Relaxed structures: I4/mmm ZrAl3(001) on Fm-3m CaF2(111)

5 cells of ZrAl3(001) on 6 of CaF2(111), with [010] along [10-1]; the film is strained by −0.1% and −3.9% in the plane and +1.4% along its normal. The learned potential PET-MAD placed the film on the substrate, for up to three pairs of terminations. DFT then relaxed up to 6 Å on each side of the interface, with the rest of the substrate held and the rest of the film rigid, and the same atoms of each slab alone.

The interface (60 Al, 36 Ca, 72 F and 20 Zr atoms), relaxed in r2SCAN+rVV10:
188
Lattice="3.8374 0 0 0 19.9395 0 0 0 48" pbc="T T F"
F 0.004 0.002 6.644
F 1.923 3.325 6.644
F 0.004 6.649 6.644
F 1.923 9.972 6.644
F 0.004 13.295 6.644
F 1.923 16.618 6.644
Ca 1.921 1.106 7.452
Ca 0.002 4.429 7.452
Ca 1.921 7.752 7.452
Ca 0.002 11.076 7.452
Ca 1.921 14.399 7.452
Ca 0.002 17.722 7.452
F 0.004 2.216 8.243
F 1.923 5.539 8.243
F 0.004 8.862 8.243
F 1.923 12.185 8.243
F 0.004 15.509 8.243
F 1.923 18.832 8.243
F 1.919 1.107 9.785
F 0 4.431 9.785
F 1.919 7.754 9.785
F 0 11.077 9.785
F 1.919 14.4 9.785
F 0 17.724 9.785
Ca 3.834 2.215 10.569
Ca 1.915 5.538 10.569
Ca 3.834 8.861 10.569
Ca 1.915 12.185 10.569
Ca 3.834 15.508 10.569
Ca 1.915 18.831 10.569
F 0 -0.002 11.358
F 1.919 3.322 11.358
F 0 6.645 11.358
F 1.919 9.968 11.358
F 0 13.291 11.358
F 1.919 16.615 11.358
F 0 2.216 12.929
F 1.919 5.539 12.929
F 0 8.862 12.929
F 1.919 12.185 12.929
F 0 15.508 12.929
F 1.919 18.832 12.929
Ca 0 0 13.712
Ca 1.919 3.323 13.712
Ca 0 6.646 13.712
Ca 1.919 9.97 13.712
Ca 0 13.293 13.712
Ca 1.919 16.616 13.712
F 1.919 1.108 14.495
F 0 4.431 14.495
F 1.919 7.754 14.495
F 0 11.077 14.495
F 1.919 14.401 14.495
F 0 17.724 14.495
F 0 0 16.062
F 1.919 3.323 16.062
F 0 6.646 16.062
F 1.919 9.97 16.062
F 0 13.293 16.062
F 1.919 16.616 16.062
Ca 1.919 1.108 16.845
Ca 0 4.431 16.845
Ca 1.919 7.754 16.845
Ca 0 11.077 16.845
Ca 1.919 14.401 16.845
Ca 0 17.724 16.845
F 0 2.216 17.629
F 1.919 5.539 17.629
F 0 8.862 17.629
F 1.919 12.185 17.629
F 0 15.508 17.629
F 1.919 18.832 17.629
F 1.919 1.119 19.222
F 0 4.395 19.2
F 1.919 7.766 19.157
F 0 11.103 19.222
F 1.919 14.362 19.213
F 0 17.723 19.167
Ca 0 8.826 19.924
Ca 0 2.221 20.005
Ca 1.919 5.545 19.996
Ca 1.919 12.186 20.006
Ca 0 15.525 19.995
Ca 1.919 18.805 19.95
F 0 6.656 20.661
F 1.919 9.934 20.733
F 1.919 16.614 20.691
F 1.919 3.336 20.838
F 0 19.882 20.751
F 0 13.302 20.865
F 1.919 5.904 22.286
F 0 8.802 22.276
F 0 15.836 22.32
F 1.918 18.753 22.339
F 0 2.027 22.357
F 1.919 11.974 22.432
Ca 1.919 9.848 23.021
Ca 0 6.626 23.13
Ca 0 19.89 23.067
Ca 1.919 3.31 23.153
F 0 4.418 23.157
Ca 0 13.33 23.164
Ca 1.918 16.6 23.151
F 1.918 14.392 23.269
F 1.919 0.779 24.114
F 1.919 7.913 24.182
F 0 10.423 24.302
F 0 17.924 24.265
Al 1.919 0.42 26.111
Al 1.919 8.037 26.141
Al 0 18.215 26.142
Al 0 10.228 26.15
Al 0 2.331 26.337
Al 1.919 4.253 26.301
Al 1.919 12.365 26.301
Al 0 14.239 26.342
Al 0 6.17 26.398
Al 1.919 16.099 26.385
Al 0 0.276 28.323
Al 0 8.193 28.344
Zr 1.919 10.193 28.258
Zr 1.919 18.225 28.312
Al 0 4.227 28.409
Al 0 12.216 28.379
Al 0 16.206 28.417
Zr 1.919 2.234 28.482
Zr 1.919 6.226 28.511
Zr 1.919 14.207 28.526
Al 1.919 0.231 30.516
Al 1.919 8.241 30.518
Al 0 10.212 30.466
Al 1.919 12.183 30.534
Al 1.919 16.22 30.548
Al 0 18.2 30.484
Al 0 2.222 30.551
Al 1.919 4.227 30.564
Al 0 6.242 30.562
Al 0 14.199 30.57
Zr 1.919 2.237 32.597
Zr 1.919 6.225 32.597
Zr 1.919 10.213 32.597
Zr 1.919 14.201 32.597
Zr 1.919 18.189 32.597
Al 0 0.243 32.682
Al 0 4.231 32.682
Al 0 8.219 32.682
Al 0 12.207 32.682
Al 0 16.194 32.682
Al 1.919 0.243 34.86
Al 0.001 2.237 34.871
Al 1.919 4.231 34.86
Al 0.001 6.225 34.871
Al 1.919 8.219 34.86
Al 0.001 10.213 34.871
Al 1.919 12.207 34.86
Al 0.001 14.201 34.871
Al 1.919 16.195 34.86
Al 0.001 18.189 34.871
Al 1.92 2.235 36.991
Al 1.92 6.223 36.991
Al 1.92 10.211 36.991
Al 1.92 14.198 36.991
Al 1.92 18.186 36.991
Zr 0.002 0.241 37.142
Zr 0.002 4.229 37.142
Zr 0.002 8.217 37.142
Zr 0.002 12.204 37.142
Zr 0.002 16.192 37.142
Al 1.92 0.244 39.179
Al 3.836 2.236 39.186
Al 1.92 4.232 39.179
Al 3.836 6.224 39.186
Al 1.92 8.22 39.179
Al 3.836 10.212 39.186
Al 1.92 12.207 39.179
Al 3.836 14.2 39.186
Al 1.92 16.195 39.179
Al 3.836 18.188 39.186
Zr 3.836 0.241 41.163
Zr 3.836 4.229 41.163
Zr 3.836 8.216 41.163
Zr 3.836 12.204 41.163
Zr 3.836 16.192 41.163
Al 1.916 2.237 41.303
Al 1.916 6.225 41.303
Al 1.916 10.213 41.303
Al 1.916 14.201 41.303
Al 1.916 18.189 41.303

The strained slab of I4/mmm ZrAl3(001) alone (60 Al and 20 Zr atoms), relaxed in r2SCAN+rVV10:
80
Lattice="3.8374 0 0 0 19.9395 0 0 0 28.8" pbc="T T F"
Al 1.925 0.216 6.922
Al 0.007 2.21 6.916
Al 1.925 4.204 6.921
Al 0.007 6.198 6.916
Al 1.925 8.192 6.921
Al 0.006 10.186 6.916
Al 1.925 12.18 6.921
Al 0.006 14.174 6.916
Al 1.925 16.168 6.922
Al 0.006 18.162 6.916
Al 0.006 0.216 9.04
Al 0.006 4.204 9.04
Al 0.006 8.192 9.04
Al 0.006 12.18 9.04
Al 0.006 16.168 9.04
Zr 1.925 2.21 9.072
Zr 1.925 6.198 9.072
Zr 1.925 10.186 9.072
Zr 1.925 14.174 9.072
Zr 1.925 18.162 9.072
Al 1.925 0.216 11.178
Al 0.006 2.21 11.171
Al 1.925 4.204 11.178
Al 0.006 6.198 11.171
Al 1.925 8.192 11.178
Al 0.006 10.186 11.171
Al 1.925 12.18 11.178
Al 0.006 14.174 11.171
Al 1.925 16.168 11.178
Al 0.006 18.162 11.171
Zr 1.925 2.21 13.23
Zr 1.925 6.198 13.23
Zr 1.925 10.186 13.23
Zr 1.925 14.174 13.23
Zr 1.925 18.162 13.23
Al 0.006 0.216 13.314
Al 0.006 4.204 13.314
Al 0.006 8.192 13.314
Al 0.006 12.18 13.314
Al 0.006 16.168 13.314
Al 1.926 0.216 15.493
Al 0.007 2.21 15.504
Al 1.926 4.204 15.493
Al 0.007 6.198 15.504
Al 1.926 8.192 15.493
Al 0.007 10.186 15.504
Al 1.926 12.18 15.493
Al 0.007 14.174 15.504
Al 1.926 16.168 15.493
Al 0.007 18.162 15.504
Al 1.926 2.208 17.624
Al 1.926 6.196 17.624
Al 1.926 10.184 17.624
Al 1.926 14.172 17.624
Al 1.926 18.16 17.624
Zr 0.009 0.214 17.774
Zr 0.009 4.202 17.774
Zr 0.009 8.19 17.774
Zr 0.009 12.178 17.774
Zr 0.009 16.166 17.774
Al 1.926 0.217 19.812
Al 0.005 2.209 19.819
Al 1.926 4.205 19.812
Al 0.005 6.197 19.819
Al 1.926 8.193 19.812
Al 0.005 10.185 19.819
Al 1.926 12.181 19.812
Al 0.005 14.173 19.819
Al 1.926 16.168 19.812
Al 0.005 18.161 19.819
Zr 0.005 0.214 21.796
Zr 0.005 4.202 21.796
Zr 0.005 8.19 21.796
Zr 0.005 12.177 21.796
Zr 0.005 16.165 21.796
Al 1.922 2.21 21.936
Al 1.922 6.198 21.936
Al 1.922 10.186 21.936
Al 1.922 14.174 21.936
Al 1.922 18.162 21.936

The strained slab of I4/mmm ZrAl3(001) alone (60 Al and 20 Zr atoms), relaxed in r2SCAN+rVV10:
80
Lattice="3.8374 0 0 0 19.9395 0 0 0 28.8" pbc="T T F"
Al 0.911 0.454 6.787
Al 0.911 4.442 6.787
Al 0.911 8.43 6.787
Al 0.911 12.418 6.787
Al 0.911 16.406 6.787
Zr 2.83 2.449 6.969
Zr 2.83 6.436 6.969
Zr 2.83 10.424 6.969
Zr 2.83 14.412 6.969
Zr 2.83 18.4 6.969
Al 2.83 0.454 8.948
Al 2.83 4.442 8.948
Al 2.83 8.43 8.948
Al 2.83 12.418 8.948
Al 2.83 16.406 8.948
Al 0.911 2.448 8.966
Al 0.911 6.436 8.966
Al 0.911 10.424 8.966
Al 0.911 14.412 8.966
Al 0.911 18.4 8.966
Zr 2.83 2.449 11.018
Zr 2.83 6.436 11.018
Zr 2.83 10.424 11.018
Zr 2.83 14.412 11.018
Zr 2.83 18.4 11.018
Al 0.911 0.455 11.131
Al 0.911 4.443 11.131
Al 0.911 8.431 11.131
Al 0.911 12.418 11.131
Al 0.911 16.406 11.131
Al 2.83 0.455 13.296
Al 0.911 2.449 13.307
Al 2.83 4.443 13.296
Al 0.911 6.437 13.307
Al 2.83 8.431 13.296
Al 0.911 10.425 13.307
Al 2.83 12.419 13.296
Al 0.911 14.412 13.307
Al 2.83 16.407 13.296
Al 0.911 18.4 13.307
Al 2.83 2.448 15.488
Al 2.83 6.436 15.488
Al 2.83 10.424 15.488
Al 2.83 14.412 15.488
Al 2.83 18.4 15.488
Zr 0.911 0.454 15.569
Zr 0.911 4.442 15.569
Zr 0.911 8.43 15.569
Zr 0.911 12.418 15.569
Zr 0.911 16.406 15.569
Al 2.826 0.455 17.63
Al 0.909 2.449 17.628
Al 2.826 4.443 17.63
Al 0.909 6.437 17.628
Al 2.826 8.431 17.63
Al 0.909 10.425 17.628
Al 2.826 12.418 17.63
Al 0.909 14.412 17.628
Al 2.826 16.406 17.63
Al 0.909 18.4 17.628
Zr 0.907 0.454 19.7
Zr 0.907 4.442 19.7
Zr 0.907 8.43 19.7
Zr 0.907 12.418 19.7
Zr 0.907 16.406 19.7
Al 2.824 2.448 19.779
Al 2.824 6.436 19.779
Al 2.824 10.424 19.779
Al 2.824 14.412 19.779
Al 2.824 18.4 19.779
Al 2.823 0.454 21.934
Al 0.907 2.449 21.925
Al 2.823 4.442 21.934
Al 0.907 6.437 21.925
Al 2.823 8.43 21.934
Al 0.907 10.425 21.925
Al 2.823 12.418 21.934
Al 0.907 14.412 21.925
Al 2.823 16.406 21.934
Al 0.907 18.4 21.925
